Relaxed structures from a DFT study of Si on Hf's site paired with one Hf vacancy in HfSi (Pnma)

They can include metastable forms and reference structures, such as a clean host or a free molecule. Learned potentials proposed many of the starting structures, and made any amorphous part.

A periodic cell (Hf46Si49), relaxed in r2SCAN:
95
Lattice="6.8676 0 10.4524 6.8676 0 -10.4524 6.8676 11.3133 0" pbc="T T T"
Si 13.44 10.373 -8.575
Hf 11.514 8.481 -8.502
Hf 9.072 2.828 -7.189
Hf 9.098 6.6 -7.182
Si 7.157 0.939 -7.119
Si 14.033 8.48 -7.125
Si 10.581 8.496 -5.96
Hf 5.664 2.829 -5.891
Si 10.602 4.72 -5.898
Hf 12.524 6.633 -5.877
Hf 12.534 10.369 -5.888
Hf 8.065 0.946 -4.583
Hf 8.076 4.711 -4.589
Hf 14.944 8.487 -4.581
Si 10.088 2.776 -4.465
Si 9.983 6.633 -4.502
Si 10.005 10.377 -4.502
Si 16.963 10.429 -4.438
Si 6.575 2.834 -3.35
Si 13.452 6.598 -3.352
Hf 4.641 0.945 -3.275
Hf 11.495 4.757 -3.259
Si 6.586 6.6 -3.344
Hf 11.509 8.492 -3.272
Si 13.448 10.37 -3.345
Hf 9.092 2.819 -1.971
Hf 9.097 6.598 -1.958
Hf 15.966 6.592 -1.957
Hf 9.095 10.388 -1.969
Hf 15.943 10.365 -1.952
Si 7.167 0.942 -1.899
Si 7.169 4.711 -1.894
Si 14.032 4.688 -1.898
Si 7.158 8.51 -1.919
Si 14.028 8.474 -1.893
Si 10.62 0.939 -0.783
Si 3.739 0.942 -0.729
Hf 5.676 2.826 -0.661
Si 3.739 4.709 -0.72
Si 10.596 4.705 -0.742
Hf 5.678 6.603 -0.655
Hf 12.529 6.589 -0.665
Si 10.597 8.491 -0.734
Si 17.472 8.484 -0.74
Hf 12.543 10.366 -0.659
Hf 19.408 10.37 -0.651
Hf 12.542 2.832 -0.645
Hf 1.21 0.942 0.649
Hf 8.085 0.934 0.65
Hf 8.087 4.711 0.643
Hf 8.068 8.49 0.643
Hf 14.952 8.486 0.646
Si 3.129 2.825 0.727
Si 10.012 2.81 0.714
Hf 14.942 4.714 0.657
Si 10.011 6.603 0.721
Si 16.89 6.592 0.73
Si 10.01 10.373 0.721
Si 16.886 10.379 0.72
Si 6.619 2.818 1.846
Si 13.444 2.826 1.884
Hf 11.504 4.708 1.943
Si 6.586 6.58 1.902
Si 13.441 6.602 1.879
Si 13.457 10.382 1.893
Hf 4.638 0.949 1.962
Hf 11.497 0.944 1.957
Hf 4.644 4.677 1.993
Hf 11.509 8.491 1.959
Hf 9.117 2.83 3.259
Si 14.023 4.722 3.335
Hf 9.096 6.593 3.258
Si 14.035 8.487 3.328
Hf 9.083 10.365 3.253
Hf 15.96 10.379 3.259
Si 7.118 0.997 3.389
Si 7.107 4.657 3.395
Si 5.193 2.751 4.172
Si 3.702 0.904 4.517
Si 10.595 0.942 4.501
Si 10.597 4.718 4.497
Si 10.567 8.497 4.511
Hf 12.527 10.337 4.548
Hf 12.525 6.612 4.57
Hf 8.106 0.953 5.889
Si 10.013 2.832 5.948
Hf 8.083 4.699 5.898
Hf 14.924 8.514 5.884
Si 10.004 6.599 5.951
Si 6.474 2.8 7.105
Si 13.329 10.461 7.114
Hf 11.508 4.716 7.183
Hf 11.514 8.477 7.178
Hf 9.114 2.827 8.505
Si 7.123 0.964 8.553

A periodic cell (Hf46Si49), relaxed in r2SCAN:
95
Lattice="6.8676 0 10.4524 6.8676 0 -10.4524 6.8676 11.3133 0" pbc="T T T"
Si 13.574 10.456 -8.591
Hf 11.537 8.519 -8.484
Hf 9.116 2.853 -7.181
Hf 9.089 6.593 -7.187
Si 14.02 8.493 -7.113
Si 7.078 1.021 -7.048
Si 10.595 4.727 -5.95
Hf 12.528 6.603 -5.873
Si 10.591 8.494 -5.947
Hf 12.523 10.39 -5.879
Hf 8.088 0.95 -4.563
Hf 8.088 4.713 -4.564
Hf 14.941 8.493 -4.566
Si 10.007 2.838 -4.51
Si 10.008 6.611 -4.495
Si 10.003 10.401 -4.505
Si 16.876 10.37 -4.506
Si 6.558 2.831 -3.38
Hf 11.486 0.948 -3.287
Hf 11.496 4.737 -3.261
Si 6.577 6.596 -3.343
Si 13.44 6.611 -3.334
Hf 11.501 8.512 -3.256
Si 13.441 10.387 -3.346
Hf 4.631 0.948 -3.232
Hf 9.097 6.609 -1.95
Hf 15.976 6.599 -1.954
Hf 15.969 10.38 -1.963
Si 7.176 0.966 -1.877
Hf 9.106 2.84 -1.95
Si 7.167 4.703 -1.878
Si 14.033 4.726 -1.873
Si 7.166 8.49 -1.868
Si 14.036 8.498 -1.882
Hf 9.066 10.411 -1.929
Si 3.742 0.951 -0.712
Si 10.592 0.953 -0.723
Hf 12.543 2.828 -0.673
Si 3.722 4.7 -0.698
Si 10.602 4.719 -0.716
Hf 5.67 6.602 -0.654
Si 10.59 8.51 -0.695
Si 17.476 8.499 -0.718
Hf 12.545 10.381 -0.654
Hf 19.422 10.402 -0.651
Hf 5.683 2.834 -0.642
Hf 12.539 6.609 -0.646
Si 0.836 1.029 0.208
Hf 8.085 0.951 0.668
Si 3.061 2.78 0.725
Si 10.017 2.834 0.747
Hf 8.086 4.719 0.669
Hf 14.96 4.757 0.669
Si 10.034 6.593 0.742
Si 16.902 6.623 0.737
Hf 8.087 8.451 0.678
Hf 14.951 8.493 0.661
Si 9.929 10.428 0.732
Si 16.89 10.38 0.734
Si 6.58 2.838 1.889
Si 13.528 2.794 1.851
Si 6.571 6.601 1.901
Si 13.456 6.596 1.914
Si 13.451 10.374 1.884
Hf 4.667 0.948 1.955
Hf 11.5 0.942 1.962
Hf 4.644 4.721 1.953
Hf 11.532 4.706 1.954
Hf 11.52 8.487 1.958
Si 7.162 0.948 3.333
Hf 9.088 2.833 3.274
Si 7.164 4.718 3.347
Hf 9.096 6.598 3.283
Si 14.041 8.496 3.343
Hf 9.095 10.36 3.281
Hf 15.976 10.389 3.282
Si 13.938 4.649 3.383
Si 3.725 0.947 4.479
Si 10.688 1.02 4.535
Si 10.691 4.655 4.531
Si 10.59 8.486 4.5
Hf 5.656 2.835 4.556
Hf 12.527 6.612 4.576
Hf 12.52 10.378 4.557
Hf 8.047 0.956 5.862
Hf 8.064 4.723 5.887
Si 10.012 6.585 5.934
Hf 14.945 8.487 5.892
Si 10.027 2.833 5.978
Si 6.545 2.865 7.079
Si 13.421 10.351 7.081
Hf 11.5 4.716 7.216
Hf 11.504 8.472 7.189
Si 7.081 0.953 8.415
Hf 9.057 2.811 8.521

A periodic cell (Hf46Si49), relaxed in r2SCAN:
95
Lattice="6.8676 0 10.4524 6.8676 0 -10.4524 6.8676 11.3133 0" pbc="T T T"
Si 13.431 10.373 -8.579
Hf 11.491 8.489 -8.499
Hf 9.07 2.835 -7.169
Hf 9.093 6.59 -7.193
Si 7.152 0.949 -7.13
Si 14.017 8.496 -7.113
Si 10.582 4.714 -5.955
Si 10.573 8.498 -5.958
Hf 5.649 2.83 -5.902
Hf 12.519 6.607 -5.874
Hf 12.513 10.382 -5.889
Hf 8.056 0.942 -4.573
Hf 8.057 4.716 -4.576
Hf 14.929 8.481 -4.572
Si 9.987 2.814 -4.495
Si 9.99 6.6 -4.503
Si 9.988 10.381 -4.499
Si 16.861 10.391 -4.497
Si 13.432 10.367 -3.351
Hf 4.656 0.941 -3.307
Hf 11.473 0.949 -3.262
Si 6.565 2.833 -3.349
Hf 11.483 4.709 -3.274
Si 6.556 6.602 -3.341
Si 13.426 6.585 -3.317
Hf 11.488 8.49 -3.274
Hf 9.077 2.833 -1.953
Hf 9.079 6.606 -1.962
Hf 15.942 6.605 -1.956
Hf 9.083 10.375 -1.955
Hf 15.94 10.372 -1.953
Si 7.157 0.944 -1.905
Si 7.146 4.722 -1.891
Si 14.102 4.657 -1.907
Si 7.137 8.486 -1.885
Si 14.004 8.488 -1.887
Si 3.562 1.093 -0.899
Si 3.617 4.629 -0.754
Si 10.572 0.945 -0.727
Hf 5.667 2.828 -0.661
Hf 12.5 2.828 -0.662
Si 10.577 4.716 -0.735
Hf 5.635 6.591 -0.651
Hf 12.509 6.597 -0.666
Si 10.575 8.502 -0.711
Si 17.45 8.491 -0.73
Hf 12.505 10.394 -0.671
Hf 19.385 10.384 -0.67
Hf 1.179 0.94 0.646
Hf 8.057 0.947 0.644
Hf 8.069 8.5 0.643
Si 9.992 2.832 0.715
Hf 8.045 4.712 0.658
Hf 14.931 4.72 0.658
Si 9.985 6.595 0.711
Si 16.871 6.591 0.696
Hf 14.918 8.49 0.654
Si 16.86 10.373 0.721
Si 10.087 10.459 0.749
Si 3.198 2.778 0.784
Si 5.062 0.948 1.302
Hf 11.497 0.947 1.941
Si 6.511 2.845 1.926
Si 13.43 2.833 1.862
Hf 11.495 4.714 1.945
Si 6.571 6.619 1.879
Si 13.438 6.589 1.874
Si 13.367 10.361 1.919
Hf 4.631 4.761 1.966
Hf 11.488 8.436 1.958
Hf 9.083 2.827 3.248
Si 7.116 0.952 3.338
Si 7.157 4.74 3.341
Si 14.015 4.711 3.337
Hf 9.092 6.614 3.269
Si 14.022 8.462 3.337
Hf 9.076 10.374 3.266
Hf 15.936 10.383 3.258
Si 3.741 0.947 4.446
Si 10.577 0.961 4.483
Si 10.573 4.695 4.492
Si 10.583 8.492 4.496
Hf 5.653 2.851 4.588
Hf 12.509 6.593 4.575
Hf 12.529 10.361 4.59
Hf 8.053 0.943 5.854
Hf 8.051 4.717 5.867
Hf 14.919 8.499 5.882
Si 9.974 2.828 5.987
Si 9.993 6.598 5.96
Si 6.589 2.827 7.107
Si 13.43 10.396 7.134
Hf 11.501 4.709 7.177
Hf 11.495 8.489 7.176
Si 7.236 1.009 8.54

A periodic cell (Hf46Si49), relaxed in r2SCAN:
95
Lattice="6.8676 0 10.4524 6.8676 0 -10.4524 6.8676 11.3133 0" pbc="T T T"
Si 13.429 10.38 -8.569
Hf 11.502 8.49 -8.5
Hf 9.047 2.853 -7.193
Hf 9.087 6.594 -7.178
Si 7.159 0.941 -7.111
Si 14.012 8.473 -7.119
Si 10.579 8.486 -5.955
Hf 5.66 2.832 -5.887
Si 10.656 4.644 -5.928
Hf 12.513 6.6 -5.884
Hf 12.524 10.373 -5.886
Hf 8.061 0.954 -4.577
Hf 8.056 4.72 -4.579
Hf 14.928 8.491 -4.582
Si 10.094 2.784 -4.46
Si 9.994 6.588 -4.53
Si 10.008 10.366 -4.5
Si 16.918 10.415 -4.456
Si 13.44 6.607 -3.351
Hf 4.625 0.95 -3.268
Si 6.56 2.839 -3.344
Hf 11.509 4.747 -3.257
Si 6.575 6.602 -3.341
Hf 11.497 8.48 -3.273
Si 13.429 10.375 -3.341
Hf 9.077 2.83 -1.969
Hf 9.098 6.599 -1.967
Hf 15.957 6.615 -1.956
Hf 9.098 10.382 -1.96
Si 7.154 0.951 -1.892
Si 7.156 4.722 -1.889
Si 14.037 4.73 -1.865
Si 7.158 8.5 -1.904
Si 14.016 8.487 -1.887
Hf 15.929 10.376 -1.949
Si 10.606 0.946 -0.785
Si 3.728 0.956 -0.723
Hf 5.666 2.841 -0.654
Si 3.719 4.718 -0.724
Si 10.59 4.71 -0.739
Hf 5.659 6.613 -0.654
Hf 12.521 6.602 -0.656
Si 10.587 8.496 -0.73
Si 17.46 8.501 -0.736
Hf 12.529 10.378 -0.653
Hf 12.539 2.838 -0.649
Hf 19.399 10.373 -0.644
Hf 1.198 0.946 0.647
Hf 8.078 4.71 0.645
Hf 8.059 8.497 0.649
Hf 8.059 0.964 0.662
Si 3.129 2.833 0.744
Si 10.005 2.817 0.716
Hf 14.938 4.723 0.668
Si 9.999 6.605 0.72
Si 16.87 6.612 0.725
Hf 14.937 8.498 0.651
Si 10.009 10.382 0.727
Si 16.865 10.396 0.728
Si 13.433 2.831 1.886
Si 6.555 2.856 1.896
Hf 11.494 4.714 1.95
Si 6.582 6.585 1.897
Si 13.433 6.606 1.886
Si 13.438 10.375 1.891
Hf 4.636 0.956 1.974
Hf 11.484 0.952 1.963
Hf 4.625 4.735 1.952
Hf 11.496 8.489 1.959
Hf 9.116 2.85 3.261
Si 14.009 4.728 3.345
Hf 9.077 6.589 3.258
Si 14.031 8.481 3.338
Hf 9.066 10.344 3.254
Hf 15.944 10.383 3.279
Si 7.142 0.981 3.35
Si 7.082 4.646 3.4
Si 3.64 0.921 4.475
Si 10.593 0.948 4.504
Si 10.589 4.727 4.504
Si 10.546 8.483 4.509
Hf 12.515 6.617 4.576
Hf 12.501 10.32 4.56
Si 5.682 1.748 5.132
Hf 8.081 0.932 5.881
Si 10.005 2.84 5.944
Hf 8.085 4.728 5.907
Hf 14.931 8.503 5.889
Si 9.991 6.604 5.956
Si 13.354 10.414 7.146
Si 6.525 2.848 7.157
Hf 11.497 4.725 7.187
Hf 11.499 8.482 7.178
Hf 9.087 2.83 8.494
Si 7.119 0.948 8.566

A periodic cell (Hf46Si49), relaxed in r2SCAN:
95
Lattice="6.8676 0 10.4524 6.8676 0 -10.4524 6.8676 11.3133 0" pbc="T T T"
Si 13.455 10.383 -8.566
Hf 11.53 8.488 -8.491
Hf 9.13 2.824 -7.172
Hf 9.109 6.612 -7.183
Si 7.173 0.956 -7.117
Si 14.033 8.486 -7.144
Si 10.61 4.73 -5.96
Si 10.608 8.504 -5.958
Hf 5.677 2.845 -5.887
Hf 12.539 6.604 -5.893
Hf 12.552 10.38 -5.882
Hf 8.067 4.735 -4.586
Hf 14.944 8.491 -4.588
Hf 8.07 0.962 -4.546
Si 10.003 2.874 -4.457
Si 10.018 6.614 -4.503
Si 10.016 10.386 -4.503
Si 16.871 10.355 -4.459
Hf 4.648 0.959 -3.268
Si 6.58 2.859 -3.331
Hf 11.523 4.737 -3.263
Si 6.583 6.596 -3.35
Si 13.454 6.612 -3.35
Hf 11.51 8.494 -3.264
Si 13.45 10.385 -3.335
Hf 11.495 0.963 -3.228
Hf 9.103 2.836 -1.954
Hf 9.108 6.61 -1.978
Hf 15.979 6.618 -1.965
Hf 9.096 10.375 -1.968
Si 7.166 0.962 -1.851
Si 14.05 4.728 -1.893
Si 7.172 8.487 -1.883
Si 14.04 8.492 -1.892
Hf 15.965 10.394 -1.935
Si 7.183 4.728 -1.838
Si 3.738 0.948 -0.729
Si 10.601 0.975 -0.68
Hf 12.557 2.843 -0.657
Hf 5.651 2.856 -0.658
Si 3.714 4.717 -0.715
Si 10.575 4.724 -0.728
Hf 5.642 6.605 -0.67
Hf 12.547 6.609 -0.66
Si 10.583 8.484 -0.702
Si 17.471 8.503 -0.724
Hf 12.537 10.36 -0.681
Hf 19.413 10.381 -0.66
Hf 1.201 0.949 0.637
Hf 14.962 4.71 0.649
Hf 8.117 0.94 0.667
Si 9.922 2.91 0.718
Si 9.92 6.543 0.695
Si 16.876 6.619 0.719
Hf 8.105 8.517 0.65
Hf 14.956 8.498 0.657
Si 16.9 10.377 0.739
Si 3.218 2.784 0.759
Si 10.13 10.44 0.769
Si 6.677 6.544 1.817
Hf 11.523 0.964 1.949
Si 13.462 2.838 1.88
Si 6.627 2.873 1.86
Si 13.472 6.602 1.873
Hf 11.523 8.446 1.93
Si 13.349 10.438 1.876
Hf 11.541 4.725 1.954
Hf 4.63 4.76 1.956
Si 4.441 1.044 2.472
Si 7.155 0.966 3.316
Hf 9.109 2.828 3.277
Si 7.191 4.72 3.301
Si 14.048 4.721 3.324
Hf 9.112 6.624 3.273
Si 14.026 8.515 3.305
Hf 9.132 10.409 3.267
Hf 15.972 10.391 3.263
Si 10.619 0.954 4.49
Si 10.609 4.724 4.479
Si 10.607 8.498 4.478
Hf 12.508 10.408 4.545
Hf 5.644 2.833 4.553
Hf 12.54 6.615 4.554
Si 3.674 0.958 4.67
Hf 8.074 0.955 5.86
Si 10.015 2.84 5.945
Hf 8.076 4.722 5.868
Si 10.019 6.609 5.944
Hf 14.941 8.502 5.87
Si 6.577 2.841 7.1
Si 13.441 10.383 7.099
Hf 11.509 4.724 7.175
Hf 11.522 8.486 7.185
Hf 9.102 2.833 8.48
Si 7.173 0.955 8.554

A periodic cell (Hf46Si49), relaxed in r2SCAN:
95
Lattice="6.8676 0 10.4524 6.8676 0 -10.4524 6.8676 11.3133 0" pbc="T T T"
Si 13.528 10.446 -8.624
Hf 11.511 8.51 -8.493
Hf 9.1 2.846 -7.179
Hf 9.059 6.612 -7.166
Si 14.009 8.493 -7.159
Si 7.173 0.941 -7.126
Si 10.597 4.768 -5.976
Si 10.592 8.485 -5.961
Hf 5.664 2.826 -5.876
Hf 12.526 6.616 -5.87
Hf 12.522 10.376 -5.885
Hf 8.062 0.957 -4.568
Hf 8.065 4.72 -4.563
Hf 14.925 8.487 -4.585
Si 10.008 2.847 -4.511
Si 9.996 6.599 -4.47
Si 10.004 10.373 -4.507
Si 16.863 10.378 -4.501
Hf 4.634 0.946 -3.274
Hf 11.498 0.951 -3.286
Si 6.561 2.843 -3.324
Hf 11.493 4.713 -3.256
Si 6.564 6.602 -3.33
Si 13.435 6.596 -3.344
Hf 11.499 8.491 -3.264
Si 13.437 10.378 -3.343
Hf 9.096 2.837 -1.955
Hf 15.956 6.587 -1.954
Hf 9.092 10.348 -1.989
Hf 15.962 10.383 -1.963
Si 7.147 0.959 -1.878
Si 7.152 4.713 -1.85
Si 14.025 4.706 -1.885
Hf 9.084 6.608 -1.938
Si 7.149 8.491 -1.876
Si 14.03 8.49 -1.893
Si 3.703 0.901 -0.763
Si 10.59 0.949 -0.724
Hf 12.513 2.826 -0.668
Si 3.692 4.695 -0.668
Si 10.594 4.718 -0.714
Hf 5.644 6.623 -0.666
Hf 12.532 6.593 -0.661
Si 10.592 8.494 -0.704
Si 17.431 8.478 -0.712
Hf 12.537 10.37 -0.657
Hf 19.364 10.371 -0.67
Hf 5.621 2.84 -0.605
Hf 14.942 8.479 0.646
Hf 8.071 0.942 0.654
Si 2.734 2.507 0.675
Si 10.007 2.83 0.732
Hf 8.118 4.734 0.659
Hf 14.918 4.731 0.656
Si 10.025 6.605 0.738
Hf 8.071 8.467 0.658
Si 9.895 10.409 0.687
Si 16.867 10.369 0.72
Si 16.948 6.543 0.791
Si 13.501 2.76 1.843
Hf 4.634 0.903 1.934
Si 6.587 2.854 1.878
Si 4.369 3.811 1.879
Si 6.485 6.554 1.902
Si 13.427 6.611 1.892
Si 13.45 10.364 1.872
Hf 11.489 0.943 1.961
Hf 11.51 4.706 1.964
Hf 11.499 8.505 1.953
Si 7.151 0.951 3.315
Hf 9.097 2.841 3.27
Si 14.004 4.705 3.32
Si 7.154 4.75 3.34
Hf 9.108 6.616 3.268
Si 14.021 8.494 3.34
Hf 9.092 10.368 3.272
Hf 15.962 10.374 3.264
Si 3.715 0.945 4.487
Si 10.594 0.95 4.493
Hf 5.631 2.852 4.516
Si 10.605 4.723 4.504
Si 10.589 8.493 4.501
Hf 12.53 6.609 4.576
Hf 12.521 10.384 4.556
Hf 8.053 0.948 5.859
Hf 8.07 4.717 5.875
Hf 14.932 8.49 5.88
Si 10.003 2.832 5.951
Si 10.002 6.608 5.958
Si 6.564 2.818 7.089
Si 13.433 10.389 7.102
Hf 11.481 4.722 7.213
Hf 11.498 8.494 7.195
Hf 9.097 2.84 8.476
Si 7.177 0.937 8.603

A periodic cell (Hf46Si49), relaxed in r2SCAN:
95
Lattice="6.8676 0 10.4524 6.8676 0 -10.4524 6.8676 11.3133 0" pbc="T T T"
Si 13.502 10.302 -8.609
Hf 11.49 8.485 -8.492
Hf 9.06 2.841 -7.166
Hf 9.095 6.602 -7.188
Si 7.137 0.933 -7.132
Si 14.04 8.483 -7.125
Si 10.593 4.713 -5.961
Si 10.594 8.492 -5.96
Hf 5.663 2.837 -5.877
Hf 12.523 6.605 -5.885
Hf 12.532 10.368 -5.876
Hf 8.066 0.949 -4.563
Hf 8.065 4.718 -4.572
Hf 14.93 8.499 -4.568
Si 9.996 2.828 -4.47
Si 10.005 6.601 -4.507
Si 10.004 10.374 -4.502
Si 16.876 10.388 -4.511
Si 6.566 6.618 -3.35
Hf 11.493 0.941 -3.256
Si 6.565 2.83 -3.33
Hf 11.499 4.719 -3.264
Si 13.438 6.607 -3.343
Hf 11.502 8.488 -3.274
Si 13.429 10.385 -3.324
Hf 4.614 0.951 -3.24
Hf 9.093 6.576 -1.989
Hf 15.962 6.611 -1.963
Hf 9.098 10.382 -1.976
Hf 15.964 10.38 -1.955
Si 7.152 0.941 -1.85
Hf 9.084 2.836 -1.938
Si 7.15 4.72 -1.876
Si 14.031 4.718 -1.893
Si 14.015 8.501 -1.877
Si 7.178 8.479 -1.849
Si 10.571 8.443 -0.763
Si 3.692 0.924 -0.668
Si 10.595 0.946 -0.714
Hf 12.533 2.821 -0.661
Hf 5.644 2.852 -0.666
Si 3.696 4.707 -0.712
Si 10.593 4.722 -0.704
Hf 5.629 6.599 -0.67
Hf 12.538 6.599 -0.657
Si 17.459 8.491 -0.724
Hf 19.381 10.368 -0.668
Hf 12.489 10.382 -0.604
Hf 14.943 4.708 0.646
Hf 1.183 0.959 0.656
Hf 8.118 0.963 0.659
Si 10.026 2.833 0.737
Hf 8.072 4.696 0.658
Si 9.896 6.638 0.686
Si 16.867 6.598 0.72
Hf 14.939 8.484 0.654
Si 9.605 10.052 0.675
Si 16.875 10.372 0.732
Si 3.213 2.772 0.791
Si 6.661 6.674 1.828
Si 4.372 0.038 1.883
Si 6.485 2.783 1.902
Si 13.427 2.839 1.891
Si 13.451 6.593 1.872
Hf 11.502 8.445 1.934
Si 13.456 10.396 1.878
Hf 11.51 0.935 1.964
Hf 4.644 4.738 1.96
Hf 11.5 4.734 1.953
Si 7.155 0.979 3.34
Hf 9.108 2.844 3.268
Si 7.141 4.721 3.293
Si 14.021 4.723 3.34
Hf 9.093 6.597 3.272
Si 14.019 8.493 3.315
Hf 9.101 10.388 3.273
Hf 15.965 10.383 3.271
Si 3.73 0.997 4.477
Si 10.606 0.952 4.504
Si 10.59 4.722 4.5
Si 10.584 8.487 4.487
Hf 12.499 10.394 4.516
Hf 5.659 2.844 4.582
Hf 12.522 6.612 4.556
Hf 8.07 0.945 5.875
Hf 8.058 4.716 5.867
Hf 14.922 8.49 5.859
Si 10.002 2.837 5.958
Si 9.996 6.606 5.951
Si 6.568 2.825 7.108
Si 13.432 10.36 7.09
Hf 11.499 4.723 7.195
Hf 11.498 8.493 7.166
Hf 9.089 2.815 8.498
Si 7.158 0.935 8.567

A periodic cell (Hf46Si49), relaxed in r2SCAN:
95
Lattice="6.8676 0 10.4524 6.8676 0 -10.4524 6.8676 11.3133 0" pbc="T T T"
Si 13.463 10.378 -8.569
Hf 11.531 8.486 -8.492
Hf 9.095 2.856 -7.192
Hf 9.122 6.591 -7.177
Si 7.195 0.947 -7.11
Si 14.057 8.49 -7.117
Hf 5.683 2.823 -5.886
Si 10.71 4.659 -5.932
Hf 12.551 6.611 -5.888
Si 10.612 8.499 -5.93
Hf 12.556 10.38 -5.889
Hf 8.105 0.959 -4.574
Hf 8.071 4.726 -4.571
Hf 14.963 8.491 -4.575
Si 10.031 2.871 -4.484
Si 10.035 6.586 -4.526
Si 9.933 10.433 -4.528
Si 16.899 10.377 -4.52
Si 6.579 2.834 -3.354
Si 13.459 10.379 -3.356
Hf 4.664 0.944 -3.275
Hf 11.496 0.932 -3.257
Si 6.581 6.605 -3.338
Si 13.452 6.611 -3.348
Hf 11.522 8.493 -3.284
Hf 11.533 4.736 -3.243
Hf 9.107 2.837 -1.959
Hf 9.117 6.611 -1.968
Hf 15.979 6.606 -1.963
Hf 9.116 10.373 -1.96
Hf 15.984 10.376 -1.965
Si 7.177 0.951 -1.906
Si 7.177 4.724 -1.894
Si 14.044 4.735 -1.858
Si 7.165 8.503 -1.901
Si 14.044 8.493 -1.894
Si 3.745 0.958 -0.744
Si 10.609 0.951 -0.719
Hf 5.684 2.838 -0.668
Hf 12.55 2.824 -0.665
Si 3.743 4.717 -0.731
Si 10.616 4.722 -0.728
Hf 5.684 6.605 -0.653
Hf 12.545 6.617 -0.656
Si 10.61 8.499 -0.736
Si 17.488 8.488 -0.731
Hf 12.547 10.381 -0.67
Hf 19.414 10.386 -0.662
Hf 8.078 0.962 0.634
Hf 8.097 4.719 0.645
Hf 8.089 8.499 0.648
Hf 14.963 8.481 0.648
Hf 1.218 0.948 0.651
Si 3.157 2.83 0.736
Si 10.024 2.833 0.727
Hf 14.965 4.722 0.67
Si 10.024 6.613 0.722
Si 16.901 6.602 0.727
Si 10.037 10.389 0.723
Si 16.893 10.373 0.721
Si 6.58 2.846 1.885
Si 13.459 2.833 1.887
Hf 4.66 4.729 1.946
Si 6.613 6.589 1.899
Si 13.459 6.599 1.886
Si 13.466 10.361 1.869
Hf 11.526 0.947 1.961
Hf 4.676 0.953 1.95
Hf 11.514 4.714 1.96
Hf 11.53 8.49 1.955
Hf 9.141 2.85 3.246
Hf 16.001 10.35 3.242
Si 7.234 0.907 3.313
Si 14.04 4.718 3.347
Hf 9.109 6.583 3.26
Si 14.069 8.47 3.334
Hf 9.128 10.373 3.265
Si 7.106 4.645 3.393
Si 10.574 0.943 4.493
Si 3.769 1.006 4.491
Si 10.608 4.705 4.529
Si 10.596 8.47 4.494
Hf 12.534 10.318 4.542
Hf 12.544 6.605 4.567
Si 6.068 1.701 5.082
Si 9.929 2.771 5.928
Hf 8.105 4.736 5.899
Hf 14.964 8.478 5.881
Si 10.033 6.609 5.958
Si 6.636 2.845 7.115
Si 13.542 10.423 7.069
Hf 11.516 4.715 7.176
Hf 11.53 8.511 7.184
Si 7.203 0.949 8.542
Hf 9.1 2.845 8.495

A periodic cell (Hf46Si49), relaxed in r2SCAN:
95
Lattice="6.8676 0 10.4524 6.8676 0 -10.4524 6.8676 11.3133 0" pbc="T T T"
Hf 11.532 8.492 -8.491
Si 13.467 10.378 -8.545
Si 9.505 1.702 -7.695
Hf 9.119 6.612 -7.178
Si 7.205 1.007 -7.104
Si 14.033 8.472 -7.107
Si 10.543 4.647 -6.006
Hf 5.664 2.857 -5.874
Hf 12.545 6.585 -5.874
Si 10.626 8.491 -5.948
Hf 12.564 10.374 -5.879
Hf 8.112 0.954 -4.564
Hf 8.096 4.73 -4.56
Hf 14.966 8.491 -4.568
Si 10.016 2.847 -4.498
Si 10.049 6.59 -4.512
Si 10.031 10.379 -4.497
Si 16.902 10.362 -4.482
Hf 4.654 0.949 -3.265
Si 6.593 2.831 -3.349
Hf 11.533 4.72 -3.259
Si 6.602 6.603 -3.34
Si 13.461 6.614 -3.335
Hf 11.526 8.5 -3.261
Si 13.473 10.39 -3.336
Hf 11.515 0.962 -3.247
Hf 9.12 6.606 -1.96
Hf 15.981 6.618 -1.957
Hf 9.115 10.386 -1.951
Si 7.181 0.959 -1.869
Hf 9.12 2.839 -1.946
Si 7.179 4.718 -1.882
Si 14.052 4.723 -1.885
Si 7.189 8.489 -1.883
Si 14.047 8.5 -1.877
Hf 15.984 10.382 -1.943
Si 3.745 4.736 -0.755
Si 3.772 0.949 -0.702
Si 10.613 0.952 -0.708
Hf 5.668 2.845 -0.655
Hf 12.544 2.838 -0.654
Si 10.613 4.725 -0.719
Si 10.602 8.504 -0.713
Si 17.48 8.494 -0.719
Hf 12.552 10.374 -0.653
Hf 5.68 6.607 -0.65
Hf 12.553 6.612 -0.645
Hf 19.42 10.377 -0.648
Hf 1.197 0.933 0.644
Hf 14.969 4.737 0.63
Hf 8.1 0.945 0.662
Si 3.205 2.846 0.724
Si 10.015 2.835 0.741
Hf 8.085 4.716 0.663
Si 10.017 6.606 0.725
Si 16.889 6.612 0.735
Hf 8.099 8.512 0.655
Hf 14.958 8.494 0.67
Si 16.895 10.38 0.743
Si 10.111 10.424 0.77
Si 6.497 2.772 1.911
Si 13.467 2.872 1.871
Hf 4.674 4.737 1.94
Si 6.602 6.609 1.881
Si 13.471 6.587 1.913
Si 13.369 10.434 1.915
Hf 11.541 0.96 1.961
Hf 11.508 4.727 1.958
Hf 11.533 8.478 1.958
Si 7.143 0.944 3.346
Hf 9.119 2.824 3.273
Si 7.177 4.706 3.311
Si 14.147 4.66 3.319
Hf 9.113 6.606 3.273
Si 14.049 8.5 3.317
Hf 9.103 10.319 3.298
Hf 15.992 10.382 3.276
Si 3.802 0.908 4.527
Si 10.631 0.948 4.497
Si 10.609 4.719 4.492
Si 10.637 8.471 4.505
Hf 5.709 2.851 4.593
Hf 12.558 6.592 4.563
Hf 12.57 10.351 4.597
Hf 8.094 0.948 5.879
Hf 8.083 4.715 5.879
Hf 14.967 8.487 5.879
Si 10.027 2.834 5.953
Si 10.027 6.6 5.953
Si 6.592 2.834 7.112
Si 13.461 10.374 7.118
Hf 11.534 4.723 7.169
Hf 11.532 8.482 7.191
Hf 9.119 2.825 8.504
Si 7.178 0.952 8.558
